Relaxed crystal structures

Pb7Ni8GaI8O48 (P1), relaxed in HSE06:
{"group": "P1", "cell": {"a": 11.418, "b": 10.215, "c": 11.652, "alpha": 117.46, "beta": 99.37, "gamma": 116.67}, "sites": [["Ga", "1a", -0.0185, 0.0086, -0.024], ["Pb", "1a", 0.7401, 0.7356, 0.2517], ["Pb", "1a", 0.4873, 0.4769, 0.4784], ["Pb", "1a", 0.2655, 0.2685, 0.7489], ["Pb", "1a", 0.7321, 0.2553, 0.2509], ["Pb", "1a", 0.4998, 0.0036, 0.5108], ["Pb", "1a", 0.2617, 0.735, 0.7448], ["Pb", "1a", 0.9958, 0.502, 0.001], ["Ni", "1a", 0.0705, 0.2163, 0.3996], ["Ni", "1a", 0.8472, 0.011, 0.6706], ["Ni", "1a", 0.6025, 0.7761, 0.931], ["Ni", "1a", 0.3172, 0.4825, 0.1589], ["Ni", "1a", 0.8404, 0.508, 0.672], ["Ni", "1a", 0.5807, 0.256, 0.9165], ["Ni", "1a", 0.3224, -0.0244, 0.1594], ["Ni", "1a", 0.0804, 0.7367, 0.4239], ["I", "1a", 0.141, 0.4596, 0.3043], ["I", "1a", 0.9114, 0.242, 0.5725], ["I", "1a", 0.6785, 0.0108, 0.8447], ["I", "1a", 0.422, 0.7455, 0.0875], ["I", "1a", 0.933, 0.7734, 0.6042], ["I", "1a", 0.6978, 0.5337, 0.8491], ["I", "1a", 0.3806, 0.2076, 0.0586], ["I", "1a", 0.1674, -0.0155, 0.337], ["O", "1a", 0.3276, 0.5078, 0.3291], ["O", "1a", 0.2384, 0.7187, 0.4337], ["O", "1a", 0.1684, 0.4589, 0.4655], ["O", "1a", 0.9747, 0.4514, 0.2806], ["O", "1a", 0.1464, 0.463, 0.1451], ["O", "1a", 0.0357, 0.2, 0.1872], ["O", "1a", 0.0964, 0.2938, 0.6022], ["O", "1a", 1.0013, 0.4978, 0.6812], ["O", "1a", 0.9391, 0.2576, 0.7459], ["O", "1a", 0.7397, 0.2289, 0.5399], ["O", "1a", 0.8942, 0.1913, 0.3898], ["O", "1a", 0.8063, -0.0073, 0.4873], ["O", "1a", 0.8683, 0.0535, 0.8783], ["O", "1a", 0.7668, 0.2581, 0.9559], ["O", "1a", 0.6893, 0.019, 0.0127], ["O", "1a", 0.5016, 0.9817, 0.7946], ["O", "1a", 0.6697, 0.9713, 0.6693], ["O", "1a", 0.5786, 0.7592, 0.7614], ["O", "1a", 0.609, 0.8016, 0.1062], ["O", "1a", 0.497, 0.9948, 0.1826], ["O", "1a", 0.461, 0.7683, 0.2585], ["O", "1a", 0.2487, 0.7328, 0.0672], ["O", "1a", 0.3913, 0.6935, 0.9054], ["O", "1a", 0.3099, 0.4915, -0.0007], ["O", "1a", 0.1044, 0.7904, 0.6094], ["O", "1a", 1.0204, 1.0236, 0.6923], ["O", "1a", 0.9658, 0.8118, 0.7829], ["O", "1a", 0.7613, 0.7629, 0.5718], ["O", "1a", 0.9088, 0.7164, 0.4178], ["O", "1a", 0.818, 0.5221, 0.5158], ["O", "1a", 0.8639, 0.5409, 0.8447], ["O", "1a", 0.8105, 0.7991, 0.9555], ["O", "1a", 0.7328, 0.5507, 0.0168], ["O", "1a", 0.5335, 0.5348, 0.8317], ["O", "1a", 0.6737, 0.4949, 0.6689], ["O", "1a", 0.5724, 0.28, 0.7507], ["O", "1a", 0.5717, 0.2739, 0.0961], ["O", "1a", 0.4701, 0.463, 0.1761], ["O", "1a", 0.4104, 0.223, 0.2326], ["O", "1a", 0.1983, 0.1835, 0.0337], ["O", "1a", 0.3689, 0.1885, 0.8909], ["O", "1a", 0.2874, -0.0402, -0.0304], ["O", "1a", 0.3539, 0.0433, 0.3644], ["O", "1a", 0.2441, 0.2357, 0.4282], ["O", "1a", 0.2052, 0.0155, 0.5117], ["O", "1a", 0.9925, 0.9716, 0.3124], ["O", "1a", 0.1383, 0.9264, 0.1522], ["O", "1a", 0.059, 0.7344, 0.2565]]}

Pb7Ni8SiI8O48 (P1), relaxed in HSE06:
{"group": "P1", "cell": {"a": 11.552, "b": 10.215, "c": 11.557, "alpha": 115.96, "beta": 98.84, "gamma": 116.08}, "sites": [["Si", "1a", 0.2291, 0.2264, 0.2235], ["Pb", "1a", 0.7512, 0.7503, 0.2611], ["Pb", "1a", 0.5336, 0.5432, 0.5436], ["Pb", "1a", 0.2428, 0.2465, 0.7503], ["Pb", "1a", 0.7434, 0.2385, 0.2472], ["Pb", "1a", 0.5143, 0.0163, 0.5027], ["Pb", "1a", 0.2436, 0.7503, 0.7448], ["Pb", "1a", 0.9961, 0.5034, -0.013], ["Ni", "1a", 0.0797, 0.2444, 0.4095], ["Ni", "1a", 0.8318, 0.005, 0.6732], ["Ni", "1a", 0.5816, 0.7447, 0.9216], ["Ni", "1a", 0.3301, 0.4936, 0.1611], ["Ni", "1a", 0.8358, 0.5048, 0.6645], ["Ni", "1a", 0.5887, 0.2509, 0.9143], ["Ni", "1a", 0.3321, -0.007, 0.1633], ["Ni", "1a", 0.0832, 0.7498, 0.4162], ["I", "1a", 0.1599, 0.492, 0.3197], ["I", "1a", 0.93, 0.262, 0.5933], ["I", "1a", 0.6766, 0.0119, 0.8455], ["I", "1a", 0.4236, 0.7531, 0.0919], ["I", "1a", 0.9146, 0.75, 0.5856], ["I", "1a", 0.657, 0.4918, 0.826], ["I", "1a", 0.4116, 0.2403, 0.0757], ["I", "1a", 0.161, -0.002, 0.3308], ["O", "1a", 0.3255, 0.4762, 0.3191], ["O", "1a", 0.2628, 0.7336, 0.4353], ["O", "1a", 0.1738, 0.4839, 0.4794], ["O", "1a", 0.9926, 0.4712, 0.2842], ["O", "1a", 0.1648, 0.4811, 0.1551], ["O", "1a", 0.0798, 0.2377, 0.219], ["O", "1a", 0.1035, 0.2915, 0.6044], ["O", "1a", 1.0176, 0.5061, 0.6932], ["O", "1a", 0.9544, 0.2731, 0.7605], ["O", "1a", 0.7616, 0.256, 0.5637], ["O", "1a", 0.9093, 0.2164, 0.4099], ["O", "1a", 0.8185, 0.0135, 0.5086], ["O", "1a", 0.845, 0.0342, 0.8454], ["O", "1a", 0.7586, 0.2576, 0.9425], ["O", "1a", 0.7036, 0.0225, 0.011], ["O", "1a", 0.5103, 1.0119, 0.8222], ["O", "1a", 0.6571, 0.9763, 0.6642], ["O", "1a", 0.5621, 0.7651, 0.7572], ["O", "1a", 0.5973, 0.7779, 0.0991], ["O", "1a", 0.5127, 0.9978, 0.1986], ["O", "1a", 0.4534, 0.7593, 0.2577], ["O", "1a", 0.2538, 0.7356, 0.0565], ["O", "1a", 0.4133, 0.7239, 0.9162], ["O", "1a", 0.3179, 0.5033, 0.003], ["O", "1a", 0.0945, 0.7922, 0.6083], ["O", "1a", 0.9943, 0.9937, 0.6874], ["O", "1a", 0.927, 0.7444, 0.7466], ["O", "1a", 0.7425, 0.7335, 0.5523], ["O", "1a", 0.8951, 0.71, 0.408], ["O", "1a", 0.817, 0.5016, 0.5004], ["O", "1a", 0.8349, 0.528, 0.8399], ["O", "1a", 0.7393, 0.7349, 0.9316], ["O", "1a", 0.6822, 0.4918, -0.0069], ["O", "1a", 0.4873, 0.4792, 0.7988], ["O", "1a", 0.6377, 0.4524, 0.6477], ["O", "1a", 0.5578, 0.2466, 0.7403], ["O", "1a", 0.5926, 0.2954, 0.1209], ["O", "1a", 0.4868, 0.4829, 0.1718], ["O", "1a", 0.4014, 0.258, 0.2505], ["O", "1a", 0.2307, 0.2153, 0.0662], ["O", "1a", 0.3971, 0.2103, 0.9042], ["O", "1a", 0.3215, 0.0019, -0.0064], ["O", "1a", 0.3334, 0.0319, 0.3472], ["O", "1a", 0.2452, 0.2522, 0.4009], ["O", "1a", 0.1938, 0.0253, 0.5023], ["O", "1a", 0.9998, 1.0053, 0.3209], ["O", "1a", 0.1476, 1.0021, 0.1608], ["O", "1a", 0.052, 0.7586, 0.2344]]}

Pb7Ni8SnI8O48 (C2), relaxed in HSE06:
{"group": "C2", "cell": {"a": 14.69, "b": 17.71, "c": 10.234, "beta": 134.1}, "sites": [["Pb", "2a", 0, 0, 0], ["Pb", "2a", 0, 0.4985, 0], ["Pb", "2b", 0, 0.0029, 0.5], ["Pb", "4c", 0.0003, 0.2425, 0.7594], ["Pb", "4c", 0.0002, 0.758, 0.2391], ["Ni", "4c", 0.2369, 0.667, 0.743], ["Ni", "4c", 0.2388, 0.4148, 0.9876], ["Ni", "4c", 0.2397, 0.4198, 0.4897], ["Ni", "4c", 0.2493, 0.6671, 0.2522], ["Sn", "2b", 0, 0.5012, 0.5], ["I", "4c", 0.23, 0.3366, 0.7345], ["I", "4c", 0.2333, 0.5846, 0.9792], ["I", "4c", 0.2342, 0.5807, 0.4895], ["I", "4c", 0.2457, 0.8337, 0.7447], ["O", "4c", 0.1208, 0.4134, 0.5498], ["O", "4c", 0.122, 0.5089, 0.7918], ["O", "4c", 0.1222, 0.5803, 0.5295], ["O", "4c", 0.1321, 0.2593, 0.5743], ["O", "4c", 0.134, 0.5942, 0.0257], ["O", "4c", 0.1353, 0.6495, 0.3051], ["O", "4c", 0.1428, 0.3407, 0.8085], ["O", "4c", 0.1438, 0.9022, 0.5534], ["O", "4c", 0.1451, 0.6634, 0.8051], ["O", "4c", 0.147, 0.4982, 0.3297], ["O", "4c", 0.1484, 0.7509, 0.5856], ["O", "4c", 0.1479, 0.8419, 0.7972], ["O", "4c", 0.1487, 0.2561, 0.0936], ["O", "4c", 0.1511, 0.3463, 0.3033], ["O", "4c", 0.1534, 0.1475, 0.8221], ["O", "4c", 0.154, 0.0906, 0.5372], ["O", "4c", 0.1542, 0.4057, 0.0632], ["O", "4c", 0.1568, 0.7626, 0.1009], ["O", "4c", 0.1704, 0.0921, 0.0805], ["O", "4c", 0.1696, 0.9991, 0.3464], ["O", "4c", 0.1717, 0.001, 0.8702], ["O", "4c", 0.1721, 0.1496, 0.3193], ["O", "4c", 0.1723, 0.9109, 0.0794], ["O", "4c", 0.1741, 0.8507, 0.3214]]}
